Relaxed structures: Fd-3m Si(110) on P-3m1 SrMg2As2(0001)

4 cells of Si(110) on 5 of SrMg2As2(0001), with [1-10] along [1-100]; the film is strained by +1.3% and −0.7% in the plane and −0.2% along its normal. The learned potential PET-MAD placed the film on the substrate, for up to three pairs of terminations. DFT then relaxed up to 6 Å on each side of the interface, with the rest of the substrate held and the rest of the film rigid, and the same atoms of each slab alone.

The interface (As30H8Mg30Si96Sr15), relaxed in r2SCAN+rVV10:
179
Lattice="0 7.6245 0 -11.0049 -3.8122 0 0 0 60.48" pbc="T T F"
Mg -8.808 -2.538 7.866
Mg -6.607 1.274 7.866
Mg -2.205 1.274 7.866
Mg -4.406 5.087 7.866
Mg -0.004 5.087 7.866
As -6.606 -1.269 8.452
As -8.807 2.544 8.452
As -4.405 2.544 8.452
As -0.003 2.544 8.452
As -2.204 6.356 8.452
Sr -11.004 -3.808 10.463
Sr -8.803 0.004 10.463
Sr -4.401 0.004 10.463
Sr -6.602 3.816 10.463
Sr -2.2 3.816 10.463
As -8.804 -2.542 12.382
As -6.603 1.271 12.382
As -2.201 1.271 12.382
As -4.402 5.083 12.382
As 0 5.083 12.382
Mg -6.603 -1.271 13.188
Mg -8.804 2.542 13.188
Mg -4.402 2.542 13.188
Mg 0 2.542 13.188
Mg -2.201 6.354 13.188
Mg -8.804 -2.542 15.087
Mg -6.603 1.271 15.087
Mg -2.201 1.271 15.087
Mg -4.402 5.083 15.087
Mg 0 5.083 15.087
As -6.603 -1.271 15.893
As -8.804 2.542 15.893
As -4.402 2.542 15.893
As 0 2.542 15.893
As -2.201 6.354 15.893
Sr -8.804 0 17.832
Sr -4.402 0 17.832
Sr 0 0 17.832
Sr -6.603 3.812 17.832
Sr -2.201 3.812 17.832
As -8.804 -2.542 19.77
As -6.603 1.271 19.77
As -2.201 1.271 19.77
As -4.402 5.083 19.77
As 0 5.083 19.77
Mg -6.603 -1.271 20.577
Mg -8.804 2.542 20.577
Mg -4.402 2.542 20.577
Mg 0 2.542 20.577
Mg -2.201 6.354 20.577
Mg -8.804 -2.542 22.475
Mg -6.603 1.271 22.475
Mg -2.201 1.271 22.475
Mg -4.402 5.083 22.475
Mg 0 5.083 22.475
As -10.997 -1.301 23.312
As -6.611 -1.278 23.268
As -4.389 2.532 23.264
As -8.812 2.552 23.291
As -2.184 6.373 23.279
Sr -2.187 3.85 25.147
Sr -8.766 -0.002 25.228
Sr -4.391 -0.024 25.202
Sr -6.599 3.803 25.206
Sr -10.985 3.782 25.291
As -6.544 1.245 26.946
As -10.972 1.257 26.898
As -4.382 5.046 26.873
As -8.657 -2.567 27.777
Mg -4.549 2.642 27.829
As -2.265 1.14 27.869
Mg -8.714 2.309 27.982
Mg -2.136 6.005 28.032
Mg -6.299 -1.147 28.08
Mg -0.088 2.744 28.11
Si -3.36 1.136 30.069
Si -9.019 -2.516 30.214
Si -4.763 -0.74 30.275
Si -3.18 5.135 30.271
Si -8.843 1.167 30.355
Si -10.326 -0.602 30.493
Si -4.406 3.186 30.551
Si -10.016 3.078 30.793
Si -7.461 -2.553 32.085
Si -6.072 -0.637 32.206
Si -7.457 1.263 32.246
Si -2.093 1.299 32.173
Si -6.067 3.157 32.208
Si -0.675 3.157 32.344
Si -2.058 5.046 32.328
Si -0.753 6.984 32.288
Si -8.839 -2.565 34.079
Si -3.419 1.243 34.136
Si -8.877 1.251 34.138
Si -10.253 -0.675 34.19
Si -4.794 -0.662 34.176
Si -10.258 3.173 34.157
Si -4.774 3.157 34.185
Si -3.42 5.064 34.207
Si -7.529 -2.564 36.082
Si -6.15 -0.657 36.081
Si -7.529 1.249 36.082
Si -2.026 1.249 36.082
Si -6.15 3.155 36.081
Si -0.648 3.155 36.081
Si -2.026 5.061 36.082
Si -0.648 6.968 36.081
Si -8.902 -2.563 37.998
Si -10.28 -0.657 37.998
Si -4.777 -0.657 37.998
Si -8.902 1.249 37.998
Si -3.399 1.249 37.998
Si -10.28 3.155 37.998
Si -4.777 3.155 37.998
Si -3.399 5.061 37.998
Si -7.529 -2.564 39.914
Si -6.15 -0.657 39.914
Si -7.529 1.249 39.914
Si -2.026 1.249 39.914
Si -6.15 3.155 39.914
Si -0.648 3.155 39.914
Si -2.026 5.061 39.914
Si -0.648 6.968 39.914
Si -8.902 -2.563 41.831
Si -10.28 -0.657 41.831
Si -4.777 -0.657 41.831
Si -8.902 1.249 41.831
Si -3.399 1.249 41.831
Si -10.28 3.155 41.831
Si -4.777 3.155 41.831
Si -3.399 5.061 41.831
Si -7.529 -2.564 43.747
Si -6.15 -0.657 43.747
Si -7.529 1.249 43.747
Si -2.026 1.249 43.747
Si -6.15 3.155 43.747
Si -0.648 3.155 43.747
Si -2.026 5.061 43.747
Si -0.648 6.968 43.747
Si -8.902 -2.563 45.663
Si -10.28 -0.657 45.664
Si -4.777 -0.657 45.664
Si -8.902 1.249 45.663
Si -3.399 1.249 45.663
Si -10.28 3.155 45.664
Si -4.777 3.155 45.664
Si -3.399 5.061 45.663
Si -7.526 -2.56 47.573
Si -6.15 -0.653 47.574
Si -7.526 1.252 47.573
Si -2.024 1.252 47.573
Si -6.15 3.159 47.574
Si -0.648 3.159 47.574
Si -2.024 5.065 47.573
Si -0.648 6.971 47.574
Si -8.905 -2.556 49.482
Si -10.275 -0.65 49.481
Si -4.773 -0.65 49.481
Si -8.905 1.256 49.482
Si -3.402 1.256 49.482
Si -10.275 3.163 49.481
Si -4.773 3.163 49.481
Si -3.402 5.068 49.482
Si -7.514 -2.55 51.37
Si -6.164 -0.644 51.37
Si -7.514 1.262 51.37
Si -2.012 1.262 51.37
Si -6.164 3.168 51.37
Si -0.662 3.168 51.37
Si -2.012 5.074 51.37
Si -0.662 6.98 51.37
H -8.364 -2.55 52.6
H -10.817 -0.642 52.601
H -5.314 -0.642 52.601
H -8.364 1.262 52.6
H -2.862 1.262 52.6
H -10.817 3.17 52.601
H -5.314 3.17 52.601
H -2.862 5.074 52.6

The strained slab of Fd-3m Si(110) alone (H8Si96), relaxed in r2SCAN+rVV10:
104
Lattice="0 7.6245 0 -11.0049 -3.8122 0 0 0 35.84" pbc="T T F"
Si -10.361 -0.681 6.694
Si -4.859 -0.681 6.694
Si -10.361 3.131 6.694
Si -4.859 3.131 6.694
Si -9.224 -2.587 7.388
Si -9.224 1.225 7.388
Si -3.722 1.225 7.387
Si -3.722 5.037 7.387
Si -6.055 -0.681 8.75
Si -6.055 3.131 8.75
Si -7.412 1.225 8.805
Si -1.91 1.225 8.805
Si -0.553 3.131 8.75
Si -7.412 5.037 8.805
Si -1.91 5.037 8.805
Si -0.553 6.943 8.75
Si -8.843 -2.587 10.714
Si -10.225 -0.681 10.697
Si -4.723 -0.681 10.697
Si -8.843 1.225 10.714
Si -3.34 1.225 10.714
Si -10.225 3.131 10.697
Si -4.723 3.131 10.697
Si -3.34 5.037 10.714
Si -6.081 -0.682 12.629
Si -7.459 1.224 12.629
Si -1.957 1.224 12.629
Si -6.081 3.13 12.629
Si -0.579 3.13 12.629
Si -7.459 5.036 12.629
Si -1.957 5.036 12.629
Si -0.579 6.942 12.629
Si -8.832 -2.588 14.545
Si -10.21 -0.683 14.545
Si -4.708 -0.683 14.545
Si -8.832 1.224 14.545
Si -3.33 1.224 14.545
Si -10.21 3.13 14.545
Si -4.708 3.13 14.545
Si -3.33 5.036 14.545
Si -6.081 -0.682 16.461
Si -7.459 1.224 16.462
Si -1.957 1.224 16.462
Si -6.081 3.13 16.461
Si -0.579 3.13 16.461
Si -7.459 5.036 16.462
Si -1.957 5.036 16.462
Si -0.579 6.942 16.461
Si -8.832 -2.588 18.378
Si -10.21 -0.683 18.378
Si -4.708 -0.683 18.378
Si -8.832 1.224 18.378
Si -3.33 1.224 18.378
Si -10.21 3.13 18.378
Si -4.708 3.13 18.378
Si -3.33 5.036 18.378
Si -6.081 -0.682 20.294
Si -7.459 1.224 20.294
Si -1.957 1.224 20.294
Si -6.081 3.13 20.294
Si -0.579 3.13 20.294
Si -7.459 5.036 20.294
Si -1.957 5.036 20.294
Si -0.579 6.942 20.294
Si -8.832 -2.588 22.21
Si -10.21 -0.683 22.211
Si -4.708 -0.683 22.211
Si -8.832 1.224 22.21
Si -3.33 1.224 22.21
Si -10.21 3.13 22.211
Si -4.708 3.13 22.211
Si -3.33 5.036 22.21
Si -6.081 -0.678 24.122
Si -7.457 1.227 24.12
Si -1.954 1.227 24.12
Si -6.081 3.134 24.122
Si -0.579 3.134 24.122
Si -7.457 5.039 24.12
Si -1.954 5.039 24.12
Si -0.579 6.946 24.122
Si -8.835 -2.581 26.029
Si -10.206 -0.675 26.029
Si -4.704 -0.675 26.029
Si -8.835 1.231 26.029
Si -3.333 1.231 26.029
Si -10.206 3.137 26.029
Si -4.704 3.137 26.029
Si -3.333 5.043 26.029
Si -7.445 -2.575 27.917
Si -6.095 -0.67 27.917
Si -7.445 1.237 27.917
Si -1.942 1.237 27.917
Si -6.095 3.143 27.917
Si -0.593 3.143 27.917
Si -1.942 5.049 27.917
Si -0.593 6.955 27.917
H -8.295 -2.575 29.147
H -10.748 -0.667 29.148
H -5.245 -0.667 29.148
H -8.295 1.237 29.147
H -2.792 1.237 29.147
H -10.748 3.145 29.148
H -5.245 3.145 29.148
H -2.792 5.049 29.147
